Relaxed structures: C2 Ni5Ge3(001) on F-43m AlP(110)

3 cells of Ni5Ge3(001) on 5 of AlP(110), with [010] along [1-1-2]; the film is strained by +3.1% and −4.2% in the plane and +0.8% along its normal. The learned potential PET-MAD placed the film on the substrate, for up to three pairs of terminations. DFT then relaxed up to 6 Å on each side of the interface, with the rest of the substrate held and the rest of the film rigid, and the same atoms of each slab alone.

The interface (50 Al, 54 Ge, 90 Ni and 50 P atoms), relaxed in r2SCAN+rVV10:
244
Lattice="3.8633 5.4636 0 -11.59 10.9272 0 0 0 48" pbc="T T F"
P -0.005 1.223 6.88
P -3.868 6.686 6.88
P -0.005 6.686 6.88
P -7.732 12.15 6.88
P -3.868 12.15 6.88
Al -1.936 2.326 7.488
Al -5.799 7.79 7.488
Al -1.936 7.79 7.488
Al -9.663 13.253 7.488
Al -5.799 13.253 7.488
Al -0.001 0.003 8.903
Al -3.864 5.466 8.903
Al -0.001 5.466 8.903
Al -7.728 10.93 8.903
Al -3.864 10.93 8.903
P -1.934 4.099 8.997
P 1.93 4.099 8.997
P -9.66 9.562 8.997
P -5.797 9.562 8.997
P -1.934 9.562 8.997
P 0 1.342 10.896
Al -1.93 2.717 10.935
P -3.863 6.806 10.896
P 0 6.806 10.896
Al -5.794 8.181 10.935
Al -1.93 8.181 10.935
P -7.727 12.269 10.896
P -3.863 12.269 10.896
Al -9.657 13.644 10.935
Al -5.794 13.644 10.935
Al 0 0 12.843
P -1.932 4.098 12.843
P 1.932 4.098 12.843
Al -3.863 5.464 12.843
Al 0 5.464 12.843
P -9.658 9.561 12.843
P -5.795 9.561 12.843
P -1.932 9.561 12.843
Al -7.727 10.927 12.843
Al -3.863 10.927 12.843
P 0 1.366 14.774
Al -1.932 2.732 14.774
Al 1.932 2.732 14.774
P -3.863 6.83 14.774
P 0 6.83 14.774
Al -5.795 8.195 14.774
Al -1.932 8.195 14.774
P -7.727 12.293 14.774
P -3.863 12.293 14.774
Al -5.795 13.659 14.774
Al 0 0 16.706
P -1.932 4.098 16.706
P 1.932 4.098 16.706
Al -3.863 5.464 16.706
Al 0 5.464 16.706
P -9.658 9.561 16.706
P -5.795 9.561 16.706
P -1.932 9.561 16.706
Al -7.727 10.927 16.706
Al -3.863 10.927 16.706
P 0 1.366 18.638
Al -1.932 2.732 18.638
Al 1.932 2.732 18.638
P -3.863 6.83 18.638
P 0 6.83 18.638
Al -5.795 8.195 18.638
Al -1.932 8.195 18.638
P -7.727 12.293 18.638
P -3.863 12.293 18.638
Al -5.795 13.659 18.638
P -9.672 9.638 20.478
Al -7.697 10.9 20.499
Al -3.804 10.879 20.521
P 1.894 4.1 20.568
Al -3.835 5.463 20.567
Al -0.043 5.456 20.577
Al 3.823 5.485 20.617
P -1.873 9.535 20.584
P -5.766 9.561 20.611
P -1.935 4.029 20.65
P -7.714 12.413 22.29
P -3.833 12.37 22.327
Al -5.766 13.686 22.312
P -3.855 6.948 22.425
Al 1.838 2.684 22.456
Al -1.9 2.61 22.617
P -0.016 6.754 22.567
Al -1.885 8.225 22.574
Al -5.792 8.287 22.636
P 0.017 1.205 22.689
Al -7.672 10.991 24.053
Al -3.805 5.53 24.247
P -9.38 9.475 24.23
Al 0.031 5.155 24.315
P -2.086 9.814 24.328
Al -4.046 11.4 24.414
P 2.17 3.823 24.482
P -2.088 3.994 24.543
P -5.701 9.565 24.766
Al -7.562 16.214 24.784
Ni -8.143 8.113 25.647
Ni 1.059 2.6 25.947
Ni -1.645 8.255 25.882
Ni 1.637 5.303 26.043
Ni -3.695 9.662 25.981
Ni -5.121 5.353 26.17
Ni -7.218 10.576 26.209
Ge -1.061 1.841 26.296
Ge -3.678 7.236 26.29
Ni -0.81 4.202 26.43
Ni -9.839 9.648 26.434
Ge -6.305 12.708 26.351
Ni -3.024 3.002 26.47
Ni -5.74 8.45 26.718
Ge -0.48 6.512 26.781
Ge -9.206 11.903 26.805
Ni -8.265 14.103 26.763
Ge -3.207 11.963 26.868
Ni 0.007 0.112 27.342
Ni -2.787 5.336 27.452
Ni -5.238 10.819 27.573
Ge 1.167 3.933 27.905
Ge -7.898 9.205 27.906
Ge -1.231 9.335 27.897
Ni 1.688 6.532 28.283
Ni -4.733 6.589 28.359
Ni -7.291 12.013 28.411
Ni -3.087 10.652 28.713
Ge -1.97 3.365 28.828
Ni -0.641 5.294 28.761
Ni -9.576 10.707 28.781
Ge -4.534 8.836 28.892
Ge -7.11 14.318 28.854
Ni -9.339 13.138 29.143
Ni -6.76 7.626 29.198
Ni -0.243 7.683 29.271
Ge 0.023 1.109 29.5
Ge -2.556 6.573 29.487
Ni 2.596 4.629 29.647
Ge -5.129 11.959 29.572
Ni -3.839 4.642 29.702
Ni -6.493 10.035 29.669
Ni 0.239 3.392 30.067
Ni -8.797 8.792 30.074
Ni -2.303 8.83 30.061
Ge -5.72 5.935 30.581
Ge 0.733 5.923 30.568
Ge -8.307 11.424 30.594
Ni -1.684 4.522 31.079
Ni -4.259 9.985 31.079
Ni -6.835 15.449 31.079
Ni -1.368 7.04 31.482
Ni -10.382 12.504 31.482
Ni -3.943 12.504 31.482
Ge -6.37 8.858 31.65
Ge 0.069 8.858 31.65
Ge -8.946 14.322 31.65
Ni -3.625 5.753 31.913
Ni 2.814 5.753 31.913
Ni -6.201 11.217 31.913
Ge -0.877 2.654 32.197
Ge -3.453 8.117 32.197
Ge -6.029 13.581 32.197
Ni 0.565 4.47 32.4
Ni -8.449 9.934 32.4
Ni -2.01 9.934 32.4
Ni -5.553 6.997 32.771
Ni 0.886 6.997 32.771
Ni -8.129 12.46 32.771
Ge -1.515 5.577 33.287
Ge -10.53 11.04 33.287
Ge -4.091 11.04 33.287
Ni 1.535 2.672 33.848
Ni -7.48 8.135 33.848
Ni -1.041 8.135 33.848
Ni -0.811 1.453 34.167
Ni -3.387 6.916 34.167
Ni -5.962 12.38 34.167
Ge -4.65 4.97 34.355
Ge 1.789 4.97 34.355
Ge -7.225 10.433 34.355
Ni -0.482 3.838 34.653
Ni -9.496 9.302 34.653
Ni -3.057 9.302 34.653
Ge -2.735 2.715 34.946
Ge -5.311 8.178 34.946
Ge -7.886 13.642 34.946
Ni -6.576 6.227 35.097
Ni -0.137 6.227 35.097
Ni -9.152 11.691 35.097
Ni -2.483 5.023 35.456
Ni -5.059 10.487 35.456
Ni -7.634 15.95 35.456
Ge 0.546 2.097 36.001
Ge -2.03 7.561 36.001
Ge -4.605 13.024 36.001
Ni -4.468 6.026 36.552
Ni 1.971 6.026 36.552
Ni -7.043 11.49 36.552
Ni -1.501 3.087 36.856
Ni -4.077 8.551 36.856
Ni -6.652 14.015 36.856
Ge -0.301 5.109 37.064
Ge -9.316 10.573 37.064
Ge -2.877 10.573 37.064
Ni -6.364 7.459 37.249
Ni 0.075 7.459 37.249
Ni -8.94 12.923 37.249
Ge -3.471 4.301 37.783
Ge 2.968 4.301 37.783
Ge -6.046 9.765 37.783
Ni 0.389 0.859 38.028
Ni 0.752 3.348 38.05
Ni -2.187 6.322 38.028
Ni -8.263 8.812 38.05
Ni -1.824 8.812 38.05
Ni -4.762 11.786 38.028
Ge -4.431 7.129 38.71
Ge 2.008 7.129 38.71
Ge -7.006 12.592 38.71
Ni -1.309 4.203 39.09
Ni -3.885 9.666 39.09
Ni -6.461 15.13 39.09
Ni -6.515 8.274 39.647
Ni -0.076 8.274 39.647
Ni -9.091 13.737 39.647
Ni -3.262 5.226 40.161
Ni 3.177 5.226 40.161
Ni -5.838 10.689 40.161
Ni -0.259 2.292 40.292
Ge 0.88 4.308 40.346
Ge -1.085 6.263 40.287
Ni -2.835 7.756 40.292
Ge -8.135 9.772 40.346
Ge -1.696 9.772 40.346
Ge -10.099 11.726 40.287
Ge -3.66 11.726 40.287
Ni -5.41 13.219 40.292
Ni -5.236 6.517 40.789
Ni 1.203 6.517 40.789
Ni -7.811 11.98 40.789
Ge -2.212 3.34 41.197
Ge -4.788 8.804 41.197
Ge -7.363 14.267 41.197

The strained slab of C2 Ni5Ge3(001) alone (54 Ge and 90 Ni atoms), relaxed in r2SCAN+rVV10:
144
Lattice="3.8633 5.4636 0 -11.59 10.9272 0 0 0 28.8" pbc="T T F"
Ni 0.97 2.54 6.815
Ni -8.045 8.003 6.815
Ni -1.606 8.003 6.815
Ge -1.231 1.742 6.888
Ni -4.746 5.018 6.865
Ni 1.693 5.019 6.864
Ge -3.807 7.205 6.888
Ni -7.322 10.482 6.865
Ge -6.382 12.669 6.888
Ge -0.242 6.287 7.338
Ge -9.257 11.751 7.338
Ge -2.818 11.751 7.337
Ni -0.851 4.003 7.414
Ni -9.865 9.466 7.414
Ni -3.427 9.466 7.414
Ni -3.148 3.017 7.685
Ni -5.724 8.48 7.686
Ni -8.299 13.944 7.685
Ni -0.031 0.069 8.041
Ni -2.607 5.533 8.041
Ni -5.183 10.996 8.041
Ge 1.206 3.831 8.699
Ge -7.809 9.294 8.7
Ge -1.371 9.294 8.699
Ni -4.707 6.518 9.097
Ni 1.732 6.517 9.097
Ni -7.283 11.981 9.097
Ni -0.575 5.33 9.523
Ni -9.589 10.794 9.522
Ni -3.15 10.794 9.522
Ge -1.861 3.357 9.615
Ge -4.437 8.821 9.615
Ge -7.012 14.284 9.615
Ni -6.646 7.689 10.056
Ni -0.207 7.689 10.056
Ni -9.222 13.152 10.055
Ge 0.071 1.124 10.176
Ge -2.505 6.588 10.177
Ge -5.08 12.051 10.177
Ni -3.766 4.636 10.375
Ni 2.673 4.637 10.375
Ni -6.342 10.1 10.375
Ni 0.286 3.386 10.825
Ni -8.729 8.849 10.825
Ni -2.29 8.85 10.825
Ge -5.655 5.916 11.324
Ge 0.784 5.917 11.324
Ge -8.231 11.38 11.324
Ni -1.666 4.503 11.815
Ni -4.242 9.966 11.815
Ni -6.817 15.43 11.815
Ni -1.35 7.022 12.218
Ni -10.364 12.485 12.218
Ni -3.925 12.485 12.218
Ge -6.352 8.839 12.387
Ge 0.086 8.839 12.387
Ge -8.928 14.303 12.387
Ni -3.608 5.735 12.649
Ni 2.831 5.735 12.649
Ni -6.183 11.198 12.649
Ge -0.86 2.635 12.934
Ge -3.435 8.099 12.934
Ge -6.011 13.562 12.934
Ni 0.583 4.452 13.136
Ni -8.432 9.915 13.136
Ni -1.993 9.915 13.136
Ni -5.536 6.978 13.507
Ni 0.903 6.978 13.507
Ni -8.111 12.442 13.507
Ge -1.498 5.558 14.024
Ge -10.512 11.022 14.024
Ge -4.073 11.022 14.024
Ni 1.552 2.653 14.584
Ni -7.462 8.117 14.584
Ni -1.023 8.117 14.584
Ni -0.793 1.434 14.903
Ni -3.369 6.897 14.903
Ni -5.945 12.361 14.903
Ge -4.632 4.951 15.091
Ge 1.807 4.951 15.091
Ge -7.208 10.414 15.091
Ni -0.464 3.82 15.389
Ni -9.479 9.283 15.389
Ni -3.04 9.283 15.389
Ge -2.718 2.696 15.682
Ge -5.293 8.159 15.682
Ge -7.869 13.623 15.682
Ni -6.559 6.208 15.834
Ni -0.12 6.208 15.834
Ni -9.134 11.672 15.834
Ni -2.465 5.005 16.192
Ni -5.041 10.468 16.192
Ni -7.617 15.932 16.192
Ge 0.563 2.078 16.738
Ge -2.012 7.542 16.738
Ge -4.588 13.005 16.738
Ni -4.45 6.008 17.289
Ni 1.989 6.008 17.289
Ni -7.026 11.471 17.289
Ni -1.484 3.069 17.592
Ni -4.059 8.532 17.592
Ni -6.635 13.996 17.592
Ge -0.284 5.09 17.8
Ge -9.298 10.554 17.8
Ge -2.859 10.554 17.8
Ni -6.346 7.44 17.986
Ni 0.092 7.44 17.986
Ni -8.922 12.904 17.986
Ge -3.453 4.283 18.519
Ge 2.986 4.283 18.519
Ge -6.029 9.746 18.519
Ni 0.407 0.84 18.764
Ni 0.769 3.329 18.786
Ni -2.169 6.304 18.764
Ni -8.245 8.793 18.786
Ni -1.806 8.793 18.786
Ni -4.744 11.767 18.764
Ge -4.413 7.11 19.446
Ge 2.026 7.11 19.446
Ge -6.989 12.574 19.446
Ni -1.292 4.184 19.827
Ni -3.867 9.648 19.827
Ni -6.443 15.111 19.827
Ni -6.498 8.255 20.383
Ni -0.059 8.255 20.383
Ni -9.073 13.719 20.383
Ni -3.244 5.207 20.897
Ni 3.194 5.207 20.897
Ni -5.82 10.67 20.897
Ni -0.242 2.273 21.028
Ge -1.067 6.244 21.023
Ni -2.817 7.737 21.028
Ge -10.082 11.707 21.023
Ge -3.643 11.707 21.023
Ni -5.393 13.201 21.028
Ge 0.897 4.29 21.083
Ge -8.117 9.753 21.083
Ge -1.678 9.753 21.083
Ni -5.218 6.498 21.526
Ni 1.221 6.498 21.526
Ni -7.793 11.962 21.526
Ge -2.195 3.321 21.934
Ge -4.77 8.785 21.934
Ge -7.346 14.249 21.934

The strained slab of C2 Ni5Ge3(001) alone (54 Ge and 90 Ni atoms), relaxed in r2SCAN+rVV10:
144
Lattice="3.8633 5.4636 0 -11.59 10.9272 0 0 0 28.8" pbc="T T F"
Ni 0.657 3.412 6.727
Ni -8.358 8.876 6.727
Ni -1.919 8.876 6.727
Ge 0.404 1.188 7.068
Ni -3.321 4.639 7.104
Ni 3.118 4.639 7.104
Ge -2.172 6.651 7.068
Ni -5.897 10.103 7.104
Ge -4.747 12.115 7.067
Ge -1.599 3.194 7.283
Ge -4.175 8.658 7.283
Ge -6.75 14.121 7.283
Ni -6.414 7.678 7.481
Ni 0.024 7.678 7.481
Ni -8.99 13.142 7.481
Ni -0.45 5.248 7.793
Ni -9.464 10.712 7.793
Ni -3.025 10.712 7.793
Ni -4.405 6.524 8.271
Ni 2.034 6.524 8.271
Ni -6.98 11.988 8.271
Ge 1.561 4.107 8.699
Ge -7.453 9.57 8.699
Ge -1.014 9.57 8.699
Ni -2.346 5.597 9.334
Ni -11.36 11.061 9.334
Ni -4.921 11.06 9.334
Ni -2.652 3.119 9.514
Ni -5.228 8.582 9.515
Ni -7.803 14.046 9.514
Ge -6.591 6.645 9.687
Ge -0.152 6.645 9.687
Ge -9.166 12.109 9.687
Ni -0.418 4.315 10.128
Ni -9.432 9.779 10.128
Ni -2.994 9.778 10.128
Ge -0.705 1.966 10.305
Ge -3.28 7.43 10.305
Ge -5.856 12.894 10.304
Ni -4.593 5.497 10.583
Ni 1.846 5.497 10.583
Ni -7.168 10.96 10.583
Ni 1.503 2.976 10.879
Ni -7.511 8.439 10.88
Ni -1.072 8.439 10.88
Ge -2.53 4.447 11.437
Ge -5.105 9.91 11.437
Ge -7.681 15.374 11.437
Ni -5.578 7.372 11.983
Ni 0.861 7.372 11.983
Ni -8.153 12.836 11.983
Ni -0.657 3.128 12.302
Ni -3.232 8.591 12.302
Ni -5.808 14.055 12.302
Ge 0.606 5.074 12.49
Ge -8.408 10.538 12.49
Ge -1.969 10.538 12.49
Ni -3.562 6.206 12.787
Ni 2.877 6.206 12.787
Ni -6.137 11.669 12.787
Ge 1.268 1.866 13.08
Ge -7.747 7.33 13.08
Ge -1.308 7.33 13.08
Ni -3.906 3.817 13.232
Ni 2.533 3.817 13.232
Ni -6.482 9.28 13.232
Ni -1.56 5.021 13.59
Ni -10.575 10.484 13.59
Ni -4.136 10.484 13.59
Ge -2.014 2.483 14.136
Ge -4.589 7.947 14.136
Ge -7.165 13.411 14.136
Ni 0.366 3.871 14.645
Ni -8.649 9.334 14.645
Ni -2.21 9.334 14.645
Ni 0.05 1.352 15.048
Ni -2.526 6.815 15.048
Ni -5.101 12.279 15.048
Ge -3.962 4.998 15.216
Ge 2.477 4.998 15.216
Ge -6.538 10.461 15.216
Ni -6.707 8.102 15.478
Ni -0.268 8.102 15.478
Ni -9.283 13.566 15.478
Ge -0.44 5.738 15.763
Ge -9.455 11.202 15.763
Ge -3.016 11.202 15.763
Ni -1.883 3.922 15.966
Ni -4.459 9.385 15.966
Ni -7.034 14.849 15.966
Ni -4.779 6.859 16.336
Ni 1.66 6.859 16.336
Ni -7.355 12.323 16.336
Ge 0.198 2.815 16.853
Ge -2.378 8.279 16.853
Ge -4.954 13.742 16.853
Ni -0.275 0.326 17.421
Ni -2.851 5.79 17.421
Ni -5.426 11.253 17.421
Ni -6.902 6.994 17.677
Ni -0.463 6.994 17.677
Ni -9.477 12.457 17.677
Ge -2.969 3.439 17.962
Ge -5.544 8.902 17.962
Ge -8.12 14.366 17.962
Ni -0.775 4.59 18.109
Ni -9.79 10.053 18.109
Ni -3.351 10.053 18.109
Ge -4.991 5.799 18.61
Ge 1.448 5.799 18.61
Ge -7.566 11.263 18.61
Ni -1.046 2.26 18.938
Ni 1.285 3.494 18.886
Ni -3.621 7.724 18.938
Ni -7.729 8.957 18.886
Ni -1.291 8.957 18.886
Ni -6.197 13.188 18.938
Ge -1.765 6.283 19.503
Ge -10.78 11.746 19.503
Ge -4.341 11.746 19.503
Ni -6.037 7.605 19.974
Ni 0.402 7.606 19.974
Ni -8.612 13.069 19.974
Ni 0.097 4.912 20.493
Ni -8.918 10.375 20.493
Ni -2.479 10.375 20.493
Ge -1.517 3.257 21.076
Ni -4.307 6.419 21.149
Ni 2.132 6.419 21.149
Ge -4.093 8.72 21.076
Ni -6.883 11.883 21.149
Ge -6.668 14.184 21.076
Ni 0.648 2.414 21.166
Ge -4.187 4.108 21.197
Ge 2.252 4.108 21.197
Ni -1.928 7.878 21.166
Ge -6.763 9.572 21.197
Ni -4.504 13.341 21.166
Ni -2.174 5.374 21.585
Ni -11.189 10.838 21.585
Ni -4.75 10.838 21.585
Ge -6.585 6.587 22.134
Ge -0.146 6.587 22.134
Ge -9.16 12.051 22.134

The interface (50 Al, 54 Ge, 90 Ni and 50 P atoms), relaxed in r2SCAN+rVV10:
244
Lattice="3.8633 5.4636 0 -11.59 10.9272 0 0 0 48" pbc="T T F"
P -0.005 1.223 6.747
P -3.868 6.686 6.747
P -0.005 6.686 6.747
P -7.732 12.15 6.747
P -3.868 12.15 6.747
Al -1.936 2.326 7.355
Al -5.799 7.79 7.355
Al -1.936 7.79 7.355
Al -9.663 13.253 7.355
Al -5.799 13.253 7.355
Al -0.001 0.003 8.77
Al -3.864 5.466 8.77
Al -0.001 5.466 8.77
Al -7.728 10.93 8.77
Al -3.864 10.93 8.77
P -1.934 4.099 8.864
P 1.93 4.099 8.864
P -9.66 9.562 8.864
P -5.797 9.562 8.864
P -1.934 9.562 8.864
P 0 1.342 10.763
Al -1.93 2.717 10.802
P -3.863 6.806 10.763
P 0 6.806 10.763
Al -5.794 8.181 10.802
Al -1.93 8.181 10.802
P -7.727 12.269 10.763
P -3.863 12.269 10.763
Al -9.657 13.644 10.802
Al -5.794 13.644 10.802
Al 0 0 12.709
P -1.932 4.098 12.709
P 1.932 4.098 12.709
Al -3.863 5.464 12.709
Al 0 5.464 12.709
P -9.658 9.561 12.709
P -5.795 9.561 12.709
P -1.932 9.561 12.709
Al -7.727 10.927 12.709
Al -3.863 10.927 12.709
P 0 1.366 14.641
Al -1.932 2.732 14.641
Al 1.932 2.732 14.641
P -3.863 6.83 14.641
P 0 6.83 14.641
Al -5.795 8.195 14.641
Al -1.932 8.195 14.641
P -7.727 12.293 14.641
P -3.863 12.293 14.641
Al -5.795 13.659 14.641
Al 0 0 16.573
P -1.932 4.098 16.573
P 1.932 4.098 16.573
Al -3.863 5.464 16.573
Al 0 5.464 16.573
P -9.658 9.561 16.573
P -5.795 9.561 16.573
P -1.932 9.561 16.573
Al -7.727 10.927 16.573
Al -3.863 10.927 16.573
P 0 1.366 18.504
Al -1.932 2.732 18.504
Al 1.932 2.732 18.504
P -3.863 6.83 18.504
P 0 6.83 18.504
Al -5.795 8.195 18.504
Al -1.932 8.195 18.504
P -7.727 12.293 18.504
P -3.863 12.293 18.504
Al -5.795 13.659 18.504
P 1.912 4.081 20.436
Al -3.857 5.463 20.396
P -9.668 9.544 20.439
P -1.928 9.581 20.42
Al -3.898 10.901 20.438
Al -7.748 16.355 20.385
P -1.908 4.121 20.463
Al 0.023 5.497 20.477
P -5.848 9.548 20.457
Al -7.753 10.936 20.46
P -3.89 6.972 22.193
P -0.021 1.33 22.285
Al -5.842 13.608 22.342
Al 1.892 2.7 22.362
Al -1.882 2.785 22.431
P 0.057 6.887 22.422
Al -5.921 8.154 22.388
Al -1.878 8.229 22.354
P -3.934 12.174 22.431
P -7.783 12.265 22.429
Al -3.882 5.529 23.977
Al -7.809 16.156 24.034
P 1.806 3.997 24.312
P -1.851 4.357 24.284
P -9.627 9.485 24.329
P -1.811 9.5 24.334
P -6.019 9.434 24.389
Al -3.913 10.757 24.394
Al 0.182 5.757 24.511
Al -7.78 11.098 24.535
Ge -5.708 12.697 25.552
Ge -0.448 1.496 25.804
Ge -3.101 6.94 25.88
Ni -10.101 10.907 26.107
Ni 1.718 2.762 26.196
Ni -1.069 8.272 26.16
Ni -7.019 8.421 26.239
Ge -2.675 3.736 26.459
Ni -1.164 5.598 26.538
Ni -3.907 11.526 26.647
Ni 1.071 6.892 26.707
Ni -7.821 12.379 26.717
Ge -5.023 9.469 26.843
Ge -7.744 14.716 26.898
Ni -5.17 7.097 27.161
Ge 0.947 4.651 27.314
Ge -1.808 10.276 27.254
Ge -8.071 10.164 27.374
Ni -0.622 2.951 27.51
Ni -5.472 13.691 27.617
Ni -3.07 8.367 27.667
Ni -3.35 5.597 27.843
Ni 3.086 5.822 27.889
Ni -5.996 11.286 28.02
Ge -10.022 12.539 28.208
Ge -0.947 7.188 28.32
Ge -7.233 7.367 28.471
Ni -10.399 10.149 28.854
Ni -1.364 4.744 28.989
Ni -3.929 10.28 28.969
Ni -5.399 5.922 29.339
Ni 0.968 5.962 29.251
Ni -8.14 11.461 29.281
Ge -1.639 2.441 29.522
Ge -6.819 13.35 29.51
Ge -4.231 7.947 29.573
Ni 0.664 3.538 29.689
Ni -1.957 9.016 29.796
Ni -8.384 9.063 29.819
Ge 2.872 4.659 30.037
Ge -3.54 4.627 30.055
Ge -6.154 10.18 30.084
Ni 0.3 1.151 30.175
Ni -2.316 6.625 30.192
Ni -4.855 12.136 30.207
Ni -6.361 7.849 30.606
Ni 0.033 7.803 30.563
Ni -8.985 13.302 30.617
Ge -0.372 5.291 31.105
Ge -9.435 10.769 31.121
Ge -2.959 10.775 31.128
Ni -4.435 6.701 31.626
Ni 2.004 6.701 31.626
Ni -7.011 12.165 31.626
Ni 1.688 4.182 32.029
Ni -7.327 9.646 32.029
Ni -0.888 9.646 32.029
Ge 0.251 2.365 32.197
Ge -2.324 7.828 32.197
Ge -4.9 13.292 32.197
Ni -2.494 5.469 32.459
Ni -11.508 10.933 32.459
Ni -5.069 10.933 32.459
Ge -2.666 3.105 32.744
Ge -5.242 8.569 32.744
Ge -7.817 14.033 32.744
Ni -6.684 6.752 32.947
Ni -0.245 6.752 32.947
Ni -9.26 12.216 32.947
Ni -0.566 4.226 33.317
Ni -9.58 9.689 33.317
Ni -3.141 9.69 33.317
Ge -4.604 5.646 33.834
Ge 1.835 5.646 33.834
Ge -7.179 11.109 33.834
Ni 1.361 3.087 34.395
Ni -7.653 8.551 34.395
Ni -1.214 8.551 34.395
Ni -2.732 4.306 34.714
Ni -5.308 9.77 34.714
Ni -7.883 15.234 34.714
Ge -1.469 6.253 34.902
Ge -10.484 11.717 34.902
Ge -4.045 11.717 34.902
Ni -5.637 7.384 35.2
Ni 0.802 7.384 35.2
Ni -8.213 12.848 35.2
Ge -0.808 3.045 35.492
Ge -3.384 8.508 35.492
Ge -5.959 13.972 35.492
Ni 0.457 4.996 35.644
Ni -8.557 10.459 35.644
Ni -2.118 10.459 35.644
Ni -3.636 6.199 36.003
Ni 2.803 6.199 36.003
Ni -6.211 11.663 36.003
Ge 2.329 3.672 36.529
Ge -6.685 9.136 36.529
Ge -0.247 9.136 36.529
Ni -1.647 5.201 37.112
Ni -10.662 10.665 37.112
Ni -4.223 10.665 37.112
Ni -2.066 2.695 37.391
Ni -4.641 8.159 37.391
Ni -7.217 13.622 37.391
Ge -5.814 6.121 37.628
Ge 0.625 6.121 37.628
Ge -8.39 11.585 37.628
Ni 0.233 3.765 37.775
Ni -8.782 9.228 37.775
Ni -2.343 9.228 37.775
Ge -0.101 1.469 38.291
Ge -2.676 6.933 38.291
Ge -5.252 12.396 38.291
Ni -3.963 4.899 38.529
Ni 2.476 4.899 38.529
Ni -6.538 10.362 38.529
Ni -6.902 7.861 38.583
Ni -0.463 7.861 38.583
Ni -9.477 13.325 38.583
Ge -1.671 4.041 39.295
Ge -4.246 9.505 39.295
Ge -6.822 14.968 39.295
Ni -4.767 7.084 39.663
Ni 1.672 7.084 39.663
Ni -7.343 12.547 39.663
Ni 0.345 2.958 40.168
Ni -8.669 8.421 40.168
Ni -2.23 8.421 40.168
Ni -0.163 0.475 40.482
Ni -2.739 5.939 40.482
Ni -5.314 11.403 40.482
Ni -3.405 3.5 40.706
Ni -5.981 8.964 40.706
Ni -8.556 14.428 40.706
Ge -5.02 5.054 40.808
Ge 1.419 5.054 40.808
Ge -7.596 10.517 40.808
Ge -7.009 6.937 40.906
Ge -0.57 6.937 40.906
Ge -9.585 12.4 40.906
Ni -0.829 4.724 41.308
Ni -9.844 10.188 41.308
Ni -3.405 10.188 41.308
